Relaxed point defects in Ba8In8O19 (Cm)

Each is one defect in a periodic cell, named by the atoms that it adds and removes. Nearby atoms may have rearranged, and its site needn't be the most stable one. Unless it was free, the lattice is the bulk crystal's, which may come from another functional.

One interstitial O atom (Ba24In24O58, charge +4), loosely relaxed in r2SCAN:
106
Lattice="-8.8768 0 8.4967 4.0715 8.296 8.4924 -4.0715 8.296 -8.4924" pbc="T T T"
In -6.362 8.31 -6.051
Ba -4.045 5.991 -4.34
O -5.285 8.309 -4.277
Ba -4.047 10.627 -4.343
O -1.851 6.42 -2.456
O -1.854 10.196 -2.459
In -5.909 8.311 -2.298
In -2.044 4.182 -2.202
O -4.196 4.274 -2.158
O -4.195 12.344 -2.16
In -2.044 12.434 -2.202
O -6.651 6.439 -1.979
O -6.653 10.182 -1.984
In -10.748 8.31 -1.777
In -2.149 8.308 -1.749
O -4.149 8.311 -1.143
O -2.07 4.257 -0.078
Ba -8.524 5.92 -0.122
Ba -8.523 10.701 -0.123
O -2.069 12.361 -0.079
Ba -4.293 5.952 0.034
O -9.64 8.309 -0.004
O -0.907 8.309 -0.016
Ba -4.29 10.674 0.032
O -1.984 1.876 1.67
O -1.984 14.745 1.666
In -10.406 8.308 1.937
In -1.779 8.311 1.897
O -6.187 6.444 1.982
O -6.18 10.176 1.979
O -4.325 4.011 2.13
In -6.47 4.095 2.095
In -2.158 4.118 2.056
O -8.627 4.27 2.101
O 0.005 4.306 2.08
In -6.793 8.311 2.131
O -8.627 12.346 2.102
O 0.005 12.317 2.08
In -6.47 12.525 2.094
In -2.159 12.504 2.055
O -4.325 12.611 2.131
O -11.099 6.419 2.194
O -2.494 6.432 2.203
O -11.104 10.196 2.191
O -2.491 10.191 2.2
O -8.617 8.309 3.049
O -0.015 8.31 3.075
O -2.219 4.017 4.18
O -6.54 4.238 4.2
Ba -4.288 5.928 4.156
Ba -8.758 5.96 4.24
Ba -8.758 10.655 4.239
Ba -4.288 10.692 4.155
O -6.541 12.381 4.198
O -2.219 12.608 4.179
Ba -4.395 2.296 4.291
Ba -0.161 5.961 4.252
Ba -0.163 10.657 4.25
Ba -4.401 14.326 4.295
O -6.427 1.899 6.033
O -2.176 6.407 5.983
O -2.18 10.21 5.978
O -6.435 14.721 6.033
O -8.757 3.998 6.333
In -6.59 4.121 6.307
In -2.274 4.134 6.317
O -4.443 4.298 6.338
O -6.925 6.431 6.292
O 1.711 6.443 6.298
O -6.926 10.189 6.29
O 1.709 10.175 6.3
O -4.444 12.325 6.337
In -6.591 12.497 6.307
In -2.277 12.488 6.315
O -8.757 12.618 6.331
In -6.384 8.31 6.435
In 2.274 8.309 6.49
In -2.409 8.309 6.643
O -4.471 8.307 7.125
Ba -8.809 5.887 8.343
Ba -8.809 10.733 8.345
O -6.619 4.117 8.433
Ba -0.12 5.951 8.395
O -1.335 8.31 8.424
Ba -0.12 10.663 8.397
O -6.618 12.499 8.433
Ba -8.807 2.344 8.527
O -2.311 4.279 8.457
Ba -4.465 5.976 8.515
Ba -4.465 10.64 8.511
O -2.31 12.339 8.457
Ba -8.805 14.273 8.524
O -6.409 6.475 10.398
In -1.967 8.312 10.41
O -6.41 10.144 10.392
In -6.711 4.16 10.565
In -7.106 8.31 10.602
In -6.711 12.456 10.565
O -2.756 6.461 10.724
O -2.758 10.162 10.724
O -0.215 8.309 11.519
O -6.732 4.317 12.676
Ba -4.545 5.988 12.667
Ba -4.543 10.632 12.669
O -6.732 12.297 12.675
O -4.673 8.312 15.629

One interstitial O atom (Ba24In24O58, charge -2), loosely relaxed in r2SCAN:
106
Lattice="-8.8768 0 8.4967 4.0715 8.296 8.4924 -4.0715 8.296 -8.4924" pbc="T T T"
In -6.25 8.309 -5.712
Ba -3.962 5.9 -4.375
Ba -3.962 10.72 -4.376
In -5.939 8.312 -2.742
O -1.869 6.404 -2.55
O -1.871 10.217 -2.554
In -2.015 4.059 -2.171
O -4.168 4.316 -2.17
O -4.168 12.307 -2.175
In -2.017 12.567 -2.173
O -6.69 6.475 -2.106
O -6.688 10.151 -2.107
In -2.18 8.311 -1.928
O -4.22 8.31 -1.523
Ba -8.538 6.03 -0.171
O -9.944 8.312 -0.17
Ba -8.538 10.593 -0.171
O -6.319 4.134 -0.09
O -2.023 4.298 -0.067
O -1.198 8.312 -0.101
O -2.027 12.323 -0.069
Ba -4.259 6.03 -0.031
Ba -4.259 10.592 -0.033
O -1.853 1.844 1.828
In -10.393 8.313 1.842
O -6.155 10.113 1.849
O -1.85 14.774 1.833
O -6.154 6.507 1.85
In -1.753 8.312 1.895
In -2.101 4.105 2.033
In -6.43 4.261 2.028
In -6.429 12.359 2.028
In -2.101 12.514 2.032
O -4.253 4.043 2.092
O 0.047 4.341 2.097
O -8.599 4.355 2.069
O -8.598 12.269 2.067
O 0.048 12.281 2.093
O -4.254 12.578 2.094
O -11.098 6.424 2.202
O -2.455 6.432 2.206
O -11.096 10.203 2.202
O -2.456 10.192 2.206
In -6.529 8.31 2.806
O -8.629 8.311 2.936
O 0.022 8.313 2.94
Ba -4.201 5.929 4.128
Ba -4.201 10.696 4.129
Ba -4.49 2.316 4.247
O -2.169 4.027 4.168
O -6.469 4.354 4.173
Ba -8.764 5.973 4.238
Ba -8.765 10.648 4.237
O -6.473 12.27 4.173
O -2.166 12.599 4.167
Ba -4.492 14.309 4.245
Ba -0.108 6.009 4.267
Ba -0.105 10.617 4.27
In -6.222 8.313 5.769
In 2.435 8.312 5.807
O -2.06 6.419 5.994
O -2.061 10.203 5.993
O -6.322 2.059 6.19
O -6.323 14.565 6.189
O -8.739 4.011 6.339
In -2.248 4.104 6.301
In -6.563 4.25 6.319
O -4.391 4.383 6.329
O -4.391 12.242 6.326
In -6.565 12.374 6.318
In -2.248 12.523 6.301
O -8.741 12.613 6.339
O -6.959 6.476 6.42
O -6.962 10.148 6.418
O 1.675 6.483 6.503
O 1.678 10.142 6.501
In -2.426 8.311 6.653
O -4.48 8.313 6.931
Ba -8.765 2.265 8.444
O -6.593 4.147 8.447
O -2.246 4.192 8.402
Ba -8.711 6.01 8.391
Ba -8.713 10.615 8.388
O -6.592 12.477 8.446
Ba -8.767 14.359 8.444
Ba -4.453 6.045 8.496
Ba -0.156 6.072 8.49
Ba -0.155 10.55 8.488
Ba -4.453 10.579 8.496
O -1.641 8.312 8.555
O -6.392 6.52 10.356
O -6.388 10.106 10.362
In -6.66 4.259 10.55
O -2.582 6.266 10.548
In -6.66 12.367 10.55
O -2.584 10.356 10.551
In -2.154 8.311 10.682
In -6.743 8.311 11.356
O -0.187 8.313 11.396
Ba -4.34 5.982 12.602
Ba -4.342 10.643 12.602
O -6.742 4.333 12.675
O -3.061 8.313 12.658
O -6.744 12.293 12.676
In -2.697 8.313 14.803
O -4.703 8.311 15.464

One interstitial O atom (Ba24In24O58, charge -1, atomic moments summing to 0.7 μB), loosely relaxed in r2SCAN:
106
Lattice="-8.8768 0 8.4967 4.0715 8.296 8.4924 -4.0715 8.296 -8.4924" pbc="T T T"
In -6.286 8.31 -5.703
Ba -3.973 5.927 -4.365
Ba -3.973 10.696 -4.365
In -5.949 8.312 -2.743
O -1.852 6.405 -2.527
O -1.853 10.215 -2.533
In -2.012 4.1 -2.181
O -4.161 4.315 -2.176
O -4.161 12.309 -2.177
In -2.012 12.519 -2.183
O -6.673 6.469 -2.097
O -6.672 10.158 -2.1
In -2.167 8.31 -1.902
O -4.211 8.311 -1.541
Ba -8.529 6.045 -0.187
O -9.956 8.313 -0.194
Ba -8.528 10.58 -0.189
O -6.317 4.132 -0.089
O -2.029 4.267 -0.076
O -1.157 8.312 -0.085
O -2.029 12.352 -0.077
Ba -4.262 6.034 -0.035
Ba -4.261 10.588 -0.036
O -1.885 1.837 1.818
O -6.142 6.513 1.845
In -10.382 8.312 1.819
O -6.142 10.109 1.844
O -1.884 14.784 1.821
In -1.731 8.312 1.904
In -2.102 4.095 2.029
In -6.429 4.281 2.031
In -6.429 12.341 2.031
In -2.102 12.524 2.028
O -4.252 4.063 2.089
O 0.052 4.319 2.085
O -8.598 4.381 2.064
O -8.597 12.242 2.063
O 0.052 12.304 2.085
O -4.252 12.559 2.088
O -11.109 6.436 2.205
O -2.412 6.431 2.216
O -11.108 10.189 2.203
O -2.414 10.193 2.216
In -6.518 8.311 2.805
O -8.622 8.312 2.913
O 0.064 8.313 2.971
Ba -4.192 5.936 4.128
Ba -4.193 10.687 4.13
Ba -4.48 2.34 4.241
O -2.158 4.027 4.165
O -6.476 4.371 4.175
Ba -8.749 5.997 4.244
Ba -8.747 10.628 4.243
O -6.475 12.255 4.174
O -2.158 12.601 4.164
Ba -4.481 14.285 4.24
Ba -0.116 5.983 4.259
Ba -0.117 10.642 4.259
In -6.213 8.313 5.784
O -2.06 6.42 6.002
In 2.421 8.309 5.956
O -2.062 10.207 6.003
O -6.329 2.049 6.161
O -6.328 14.578 6.161
O -8.74 4.012 6.35
In -2.244 4.103 6.299
In -6.56 4.252 6.318
O -4.389 4.376 6.324
O -4.389 12.25 6.323
In -6.561 12.374 6.316
In -2.245 12.526 6.3
O -8.741 12.611 6.349
O -6.957 6.476 6.432
O 1.663 6.476 6.416
O -6.957 10.15 6.429
O 1.663 10.145 6.413
In -2.426 8.313 6.668
O -4.481 8.313 6.961
O -6.588 4.147 8.449
O -2.245 4.196 8.403
Ba -8.725 5.983 8.374
Ba -8.723 10.64 8.373
O -6.589 12.479 8.449
Ba -8.754 2.276 8.467
Ba -4.427 6.021 8.488
Ba -0.18 6.059 8.498
Ba -4.427 10.604 8.486
Ba -0.18 10.564 8.499
Ba -8.757 14.346 8.469
O -1.649 8.311 8.577
O -6.348 6.482 10.404
O -6.35 10.14 10.397
In -6.658 4.183 10.553
O -2.569 6.256 10.566
O -2.568 10.366 10.57
In -6.659 12.439 10.552
In -2.187 8.311 10.707
In -6.766 8.311 11.148
O -0.229 8.312 11.457
Ba -4.361 5.939 12.598
O -3.25 8.311 12.639
Ba -4.363 10.683 12.6
O -6.745 4.305 12.673
O -6.746 12.319 12.673
In -2.721 8.313 14.775
O -4.706 8.311 15.519

Ba in place of one In atom (Ba25In23O57, charge +1), loosely relaxed in r2SCAN:
105
Lattice="-8.8768 0 8.4967 4.0715 8.296 8.4924 -4.0715 8.296 -8.4924" pbc="T T T"
In -6.262 8.294 -5.648
Ba -3.997 5.879 -4.341
Ba -3.995 10.71 -4.342
In -5.921 8.295 -2.643
O -1.887 6.364 -2.489
O -1.887 10.224 -2.491
In -2.033 4.055 -2.181
O -4.184 4.243 -2.161
O -4.183 12.347 -2.161
In -2.032 12.535 -2.181
O -6.628 6.425 -2.02
O -6.627 10.165 -2.021
In -2.166 8.295 -1.876
In -10.809 8.294 -1.829
O -4.198 8.295 -1.432
O -2.042 4.208 -0.057
Ba -8.438 6.005 -0.05
O -1.055 8.295 -0.104
Ba -8.438 10.585 -0.051
O -2.041 12.381 -0.057
Ba -4.307 5.967 -0.038
O -9.816 8.294 -0.007
Ba -4.307 10.622 -0.038
O -6.298 6.25 1.707
O -6.299 10.34 1.706
O -1.871 1.819 1.895
In -1.761 8.294 1.864
O -1.871 14.769 1.897
In -10.441 8.295 1.987
O -4.276 3.934 2.131
In -6.436 4.138 2.052
In -2.142 4.094 2.062
O -8.639 4.22 2.098
O -0.005 4.327 2.108
O -0.005 12.263 2.108
O -8.639 12.37 2.098
In -6.436 12.451 2.052
In -2.143 12.495 2.062
O -4.276 12.656 2.131
O -11.142 6.383 2.213
O -2.564 6.434 2.166
O -11.144 10.207 2.21
O -2.565 10.155 2.166
Ba -6.375 8.295 2.904
O -0.043 8.295 3.008
O -8.771 8.294 3.192
O -2.203 4.04 4.198
O -6.499 4.279 4.2
Ba -4.217 5.814 4.179
Ba -8.828 5.902 4.233
Ba -8.828 10.687 4.231
Ba -4.218 10.776 4.179
O -6.501 12.31 4.2
O -2.204 12.549 4.199
Ba -4.407 2.279 4.273
Ba -0.141 5.997 4.27
Ba -0.141 10.593 4.27
Ba -4.407 14.312 4.273
In 2.424 8.295 5.767
O -2.2 6.422 5.913
O -2.202 10.167 5.911
O -6.411 1.873 5.957
O -6.41 14.715 5.958
O -8.744 3.978 6.344
In -6.579 4.088 6.317
In -2.262 4.121 6.336
O -6.935 6.438 6.265
O -6.936 10.151 6.264
In -6.579 12.502 6.317
In -2.262 12.468 6.336
O -8.744 12.612 6.345
O -4.434 4.27 6.361
O 1.713 6.463 6.443
O 1.712 10.126 6.442
O -4.435 12.32 6.36
In -6.418 8.295 6.642
In -2.446 8.295 6.635
O -4.48 8.295 7.189
O -6.629 4.037 8.421
O -2.257 4.417 8.418
Ba -8.785 5.911 8.392
Ba -0.043 6.039 8.431
O -1.435 8.295 8.43
Ba -0.043 10.552 8.432
Ba -8.784 10.679 8.392
O -2.257 12.173 8.418
O -6.63 12.553 8.422
Ba -8.864 2.232 8.508
Ba -4.475 5.951 8.549
Ba -4.475 10.639 8.548
Ba -8.865 14.358 8.509
O -6.539 6.502 10.239
O -6.539 10.088 10.238
In -2.013 8.295 10.421
In -6.72 4.226 10.535
In -6.721 12.364 10.535
O -2.733 6.425 10.749
O -2.733 10.166 10.748
In -6.824 8.295 11.252
O -0.219 8.296 11.444
Ba -4.482 5.936 12.647
Ba -4.482 10.653 12.646
O -6.757 4.331 12.669
O -6.759 12.259 12.669
O -4.715 8.294 15.462

Ba in place of one In atom (Ba25In23O57, charge +3), loosely relaxed in r2SCAN:
105
Lattice="-8.8768 0 8.4967 4.0715 8.296 8.4924 -4.0715 8.296 -8.4924" pbc="T T T"
In -6.252 8.297 -5.672
Ba -3.979 5.905 -4.32
Ba -3.978 10.687 -4.321
In -5.863 8.296 -2.631
O -1.793 6.371 -2.418
O -1.794 10.221 -2.418
In -2.017 4.114 -2.194
O -4.161 4.246 -2.169
O -4.161 12.347 -2.169
In -2.016 12.478 -2.193
O -6.573 6.441 -1.991
O -6.573 10.152 -1.992
In -10.765 8.296 -1.784
In -2.063 8.296 -1.799
O -4.11 8.295 -1.423
O -2.037 4.164 -0.072
O -2.035 12.431 -0.072
Ba -8.393 6.003 -0.048
Ba -4.307 5.973 -0.028
O -9.766 8.296 0.022
O -0.837 8.296 -0.031
Ba -8.393 10.59 -0.049
Ba -4.308 10.618 -0.028
O -6.298 10.36 1.746
O -6.296 6.232 1.75
O -1.843 1.808 1.856
In -1.775 8.296 1.861
O -1.84 14.783 1.862
In -10.37 8.296 2.022
O -4.266 3.917 2.132
In -6.435 4.111 2.057
In -2.13 4.062 2.052
O -8.64 4.202 2.097
O 0.02 4.317 2.085
O -2.538 6.433 2.149
O -2.539 10.158 2.146
O 0.019 12.276 2.086
O -8.64 12.389 2.096
In -6.435 12.481 2.056
In -2.13 12.53 2.052
O -4.267 12.676 2.132
O -11.108 6.398 2.236
O -11.11 10.194 2.234
Ba -6.321 8.297 2.899
O -0.022 8.297 3.041
O -8.706 8.295 3.216
O -2.185 4.011 4.183
O -6.52 4.205 4.196
Ba -4.237 5.802 4.161
Ba -8.765 5.899 4.235
Ba -0.162 5.964 4.243
Ba -0.161 10.628 4.244
Ba -8.765 10.693 4.234
Ba -4.236 10.789 4.161
O -6.52 12.384 4.195
O -2.187 12.58 4.184
Ba -4.406 2.243 4.276
Ba -4.408 14.348 4.277
O -6.457 1.839 5.93
O -2.216 6.407 5.915
O -2.217 10.183 5.914
O -6.458 14.753 5.93
O -6.877 6.416 6.247
O -6.878 10.176 6.247
O -8.741 3.929 6.33
In -6.568 4.031 6.304
In -2.251 4.096 6.316
O -4.424 4.213 6.336
O 1.674 6.444 6.276
O 1.673 10.148 6.276
O -4.424 12.379 6.335
In -2.251 12.497 6.317
In -6.568 12.562 6.304
O -8.741 12.663 6.33
In 2.276 8.296 6.454
In -6.398 8.296 6.582
In -2.44 8.295 6.617
O -4.464 8.296 7.23
Ba -8.797 5.831 8.31
Ba -8.796 10.761 8.31
O -6.616 4.043 8.42
O -2.253 4.383 8.405
Ba -0.088 5.979 8.43
O -1.348 8.295 8.373
Ba -0.087 10.612 8.43
O -2.253 12.209 8.405
O -6.616 12.551 8.42
Ba -4.457 5.914 8.483
Ba -4.457 10.678 8.482
Ba -8.772 2.273 8.584
Ba -8.772 14.32 8.585
O -6.443 6.463 10.327
O -6.445 10.132 10.321
In -1.989 8.296 10.357
In -6.701 4.152 10.547
In -7.155 8.297 10.499
In -6.701 12.441 10.547
O -2.741 6.436 10.698
O -2.741 10.156 10.697
O -0.209 8.297 11.407
Ba -4.521 5.987 12.617
Ba -4.521 10.606 12.616
O -6.75 4.312 12.672
O -6.752 12.28 12.671
O -4.685 8.296 15.619

Ba in place of one In atom (Ba25In23O57, charge -1), relaxed in r2SCAN:
105
Lattice="-8.8768 0 8.4967 4.0715 8.296 8.4924 -4.0715 8.296 -8.4924" pbc="T T T"
In -6.272 8.295 -5.65
Ba -3.997 5.895 -4.336
Ba -3.997 10.696 -4.338
In -5.929 8.296 -2.63
O -1.882 6.391 -2.507
O -1.884 10.199 -2.512
In -2.004 4.097 -2.174
O -4.167 4.228 -2.167
O -4.167 12.364 -2.168
In -2.004 12.494 -2.175
O -6.604 6.408 -2.028
O -6.603 10.184 -2.028
In -2.188 8.296 -1.853
In -10.784 8.296 -1.848
O -4.22 8.296 -1.39
O -2.013 4.227 -0.057
Ba -8.449 5.95 -0.091
Ba -4.279 5.914 -0.077
O -1.15 8.297 -0.06
Ba -8.449 10.643 -0.092
Ba -4.28 10.679 -0.077
O -2.014 12.363 -0.057
O -9.757 8.296 -0.037
O -6.29 6.109 1.556
O -6.293 10.484 1.554
O -1.852 1.805 1.88
In -1.809 8.296 1.909
O -1.852 14.785 1.882
In -6.444 4.058 2.014
In -10.394 8.296 1.954
In -6.445 12.535 2.014
O -4.262 3.876 2.099
In -2.129 4.084 2.057
O -8.639 4.253 2.136
O 0.006 4.312 2.122
O -8.639 12.34 2.136
O 0.006 12.281 2.121
In -2.13 12.507 2.057
O -4.263 12.716 2.1
O -11.157 6.418 2.219
O -2.582 6.42 2.16
O -11.159 10.174 2.215
O -2.584 10.172 2.159
Ba -6.288 8.297 2.484
O -0.043 8.297 2.981
O -8.681 8.295 3.08
Ba -4.235 5.822 4.141
Ba -4.236 10.77 4.141
O -2.175 4.019 4.191
O -6.492 4.277 4.182
O -6.493 12.316 4.182
O -2.174 12.573 4.191
Ba -4.423 2.293 4.294
Ba -8.726 5.985 4.286
Ba -0.106 5.992 4.257
Ba -8.726 10.607 4.284
Ba -0.106 10.601 4.257
Ba -4.423 14.3 4.295
In 2.466 8.296 5.782
O -2.164 6.455 5.856
In -5.97 8.295 5.945
O -2.165 10.138 5.857
O -6.419 1.899 5.985
O -6.418 14.691 5.987
O -8.737 4.008 6.348
In -6.579 4.21 6.334
In -2.26 4.191 6.324
O -4.423 4.264 6.341
O -4.423 12.329 6.34
In -6.579 12.382 6.334
In -2.26 12.402 6.324
O -8.738 12.583 6.349
O 1.763 6.448 6.427
O 1.762 10.144 6.425
O -6.853 6.41 6.555
O -6.854 10.182 6.552
In -2.504 8.296 6.673
O -4.424 8.296 7.457
O -2.267 4.561 8.384
Ba -8.694 6.002 8.421
Ba -0.007 6.053 8.402
O -1.347 8.295 8.411
Ba -0.007 10.538 8.402
Ba -8.693 10.591 8.421
O -2.267 12.033 8.384
Ba -8.835 2.267 8.491
O -6.634 3.982 8.458
Ba -4.61 5.986 8.545
Ba -4.609 10.607 8.545
O -6.635 12.61 8.459
Ba -8.836 14.324 8.492
O -6.553 6.455 10.388
In -2.006 8.296 10.376
O -6.551 10.138 10.388
In -6.707 4.164 10.569
In -6.707 12.429 10.57
O -2.762 6.456 10.781
O -2.76 10.137 10.78
In -6.811 8.296 11.303
O -0.229 8.297 11.455
O -6.746 4.264 12.691
Ba -4.494 5.898 12.669
Ba -4.494 10.694 12.667
O -6.747 12.329 12.692
O -4.689 8.295 15.491

Ba in place of one In atom (Ba25In23O57, charge +2, atomic moments summing to 0.7 μB), loosely relaxed in r2SCAN:
105
Lattice="-8.8768 0 8.4967 4.0715 8.296 8.4924 -4.0715 8.296 -8.4924" pbc="T T T"
In -6.257 8.296 -5.688
Ba -3.996 5.878 -4.346
Ba -3.995 10.715 -4.346
In -5.913 8.295 -2.667
O -1.847 6.368 -2.475
O -1.848 10.224 -2.476
In -2.032 4.121 -2.2
O -4.166 4.245 -2.17
O -4.165 12.348 -2.169
In -2.032 12.471 -2.201
O -6.6 6.433 -2.012
O -6.598 10.159 -2.012
In -2.156 8.296 -1.89
In -10.749 8.296 -1.785
O -4.181 8.295 -1.462
O -2.051 4.194 -0.075
Ba -8.405 6.002 -0.053
O -1.055 8.296 -0.109
Ba -8.404 10.591 -0.054
O -2.048 12.4 -0.075
Ba -4.325 6.003 -0.017
O -9.755 8.296 0.026
Ba -4.324 10.589 -0.017
O -1.847 1.815 1.842
O -6.285 6.27 1.783
In -1.779 8.296 1.847
O -6.286 10.323 1.781
O -1.845 14.775 1.846
In -10.422 8.296 2.003
O -4.267 3.932 2.133
In -6.428 4.145 2.066
In -2.136 4.091 2.055
O -8.624 4.242 2.094
O 0.017 4.356 2.062
O 0.017 12.236 2.063
O -8.624 12.35 2.094
In -6.428 12.447 2.066
In -2.136 12.501 2.055
O -4.266 12.66 2.132
O -11.13 6.379 2.197
O -2.537 6.434 2.18
O -11.132 10.213 2.195
O -2.538 10.158 2.178
O 0.084 8.297 2.807
Ba -6.401 8.297 3.033
O -8.793 8.295 3.234
O -2.178 4.025 4.18
O -6.507 4.203 4.199
Ba -4.235 5.837 4.193
Ba -8.78 5.902 4.234
Ba -0.111 6.027 4.191
Ba -0.11 10.565 4.192
Ba -8.78 10.691 4.234
Ba -4.234 10.755 4.193
O -6.508 12.388 4.199
O -2.178 12.566 4.18
Ba -4.421 2.269 4.287
Ba -4.423 14.323 4.287
O -2.154 6.419 5.909
O -2.155 10.171 5.906
O -6.449 1.872 5.994
O -6.449 14.72 5.996
O -6.828 6.468 6.14
O -6.829 10.125 6.14
O -8.752 3.967 6.336
In -6.57 4.123 6.305
In -2.241 4.115 6.309
O -4.413 4.241 6.346
O 1.685 6.444 6.287
O 1.685 10.148 6.288
O -4.413 12.352 6.346
In -6.57 12.469 6.306
In -2.242 12.477 6.309
O -8.752 12.625 6.336
In 2.292 8.296 6.476
In -2.422 8.295 6.641
In -6.473 8.296 6.948
O -4.418 8.296 7.252
Ba -8.845 5.881 8.281
Ba -8.844 10.711 8.282
O -6.622 4.121 8.42
O -2.248 4.361 8.41
Ba -0.086 5.963 8.431
O -1.309 8.295 8.393
Ba -0.086 10.629 8.431
O -2.248 12.231 8.41
O -6.622 12.47 8.42
Ba -4.431 5.923 8.521
Ba -4.431 10.67 8.52
Ba -8.764 2.311 8.566
Ba -8.764 14.281 8.567
In -7.05 8.297 10.169
In -1.972 8.296 10.369
In -6.692 4.206 10.546
O -6.317 6.449 10.537
O -6.317 10.145 10.535
In -6.692 12.386 10.547
O -2.708 6.428 10.713
O -2.708 10.165 10.711
O -0.209 8.297 11.45
Ba -4.511 5.982 12.627
Ba -4.512 10.611 12.626
O -6.763 4.305 12.672
O -6.764 12.288 12.672
O -4.67 8.296 15.639

Ba in place of one O atom (Ba25In24O56, charge +2), loosely relaxed in r2SCAN:
105
Lattice="-8.8768 0 8.4967 4.0715 8.296 8.4924 -4.0715 8.296 -8.4924" pbc="T T T"
In -6.317 8.285 -5.594
Ba -3.982 5.87 -4.308
Ba -4.022 10.681 -4.276
In -5.942 8.274 -2.625
O -1.902 6.334 -2.406
O -1.909 10.245 -2.432
In -2.086 3.953 -2.176
O -4.206 4.218 -2.163
O -4.202 12.347 -2.163
In -2.076 12.634 -2.189
O -6.633 6.405 -2.006
O -6.626 10.163 -2.018
In -2.142 8.291 -1.875
In -10.779 8.3 -1.844
O -4.18 8.294 -1.46
O -0.907 8.298 -0.155
Ba -0.165 5.709 -0.111
Ba -8.49 5.967 -0.109
Ba -8.462 10.589 -0.126
Ba -0.146 10.892 -0.088
Ba -0.064 2.151 0.015
O -2.141 4.126 -0.03
Ba -4.32 5.974 -0.047
O -9.758 8.289 -0.028
Ba -4.297 10.605 -0.041
O -2.131 12.474 -0.042
O -6.233 6.465 1.807
In -1.644 8.276 1.832
O -6.256 10.125 1.779
O -1.931 1.798 1.918
In -10.375 8.255 1.943
O -1.919 14.794 1.893
O -4.312 4.002 2.144
In -2.159 4.02 2.092
In -6.448 4.225 2.103
O -8.601 4.292 2.11
O 0.016 4.258 2.13
O -2.409 6.4 2.097
O -2.379 10.163 2.094
O -8.635 12.306 2.104
O 0.001 12.326 2.134
In -6.444 12.357 2.103
O -4.302 12.564 2.133
In -2.151 12.575 2.089
O -11.162 10.122 2.22
O -11.104 6.383 2.253
In -6.581 8.297 2.657
O 0.205 8.216 2.769
O -8.638 8.301 3.066
Ba -4.187 5.883 4.085
Ba -4.158 10.687 4.085
O -2.195 4.017 4.201
O -6.51 4.345 4.238
Ba -0.086 10.522 4.198
O -6.507 12.219 4.235
O -2.191 12.56 4.197
Ba -4.47 2.313 4.307
Ba -8.819 5.956 4.293
Ba -0.146 6.023 4.257
Ba -8.787 10.617 4.33
Ba -4.444 14.256 4.309
In -6.112 8.29 5.483
In 2.457 8.315 5.836
O -2.131 10.151 5.925
O -2.175 6.402 5.966
O -6.386 14.672 6.042
O -6.398 1.947 6.1
In -2.27 4.122 6.327
In -2.262 12.443 6.324
O -8.765 3.96 6.403
In -6.597 4.286 6.368
O -4.439 4.327 6.383
O -7.007 6.586 6.417
O -6.992 10.017 6.431
O -4.423 12.229 6.366
In -6.574 12.306 6.363
O -8.775 12.605 6.387
O 1.657 6.49 6.503
In -2.549 8.292 6.613
O 1.705 10.102 6.627
O -4.616 8.288 7.024
Ba -7.084 8.351 8.39
O -6.638 12.491 8.45
O -6.615 4.346 8.512
O -2.278 4.28 8.46
Ba -4.317 5.952 8.528
Ba -0.11 6.07 8.459
O -1.682 8.279 8.487
Ba -0.145 10.512 8.473
O -2.278 12.295 8.461
Ba -8.836 14.394 8.549
Ba -4.363 10.622 8.57
O -6.437 10.113 10.388
In -2.091 8.272 10.519
In -6.715 3.968 10.574
In -6.689 12.321 10.561
O -2.664 6.332 10.795
O -2.669 10.209 10.8
In -6.487 8.196 11.426
O -0.274 8.284 11.509
O -6.745 4.349 12.656
Ba -4.446 10.684 12.689
O -6.749 12.244 12.697
Ba -4.392 5.897 12.761
O -4.669 8.27 15.549
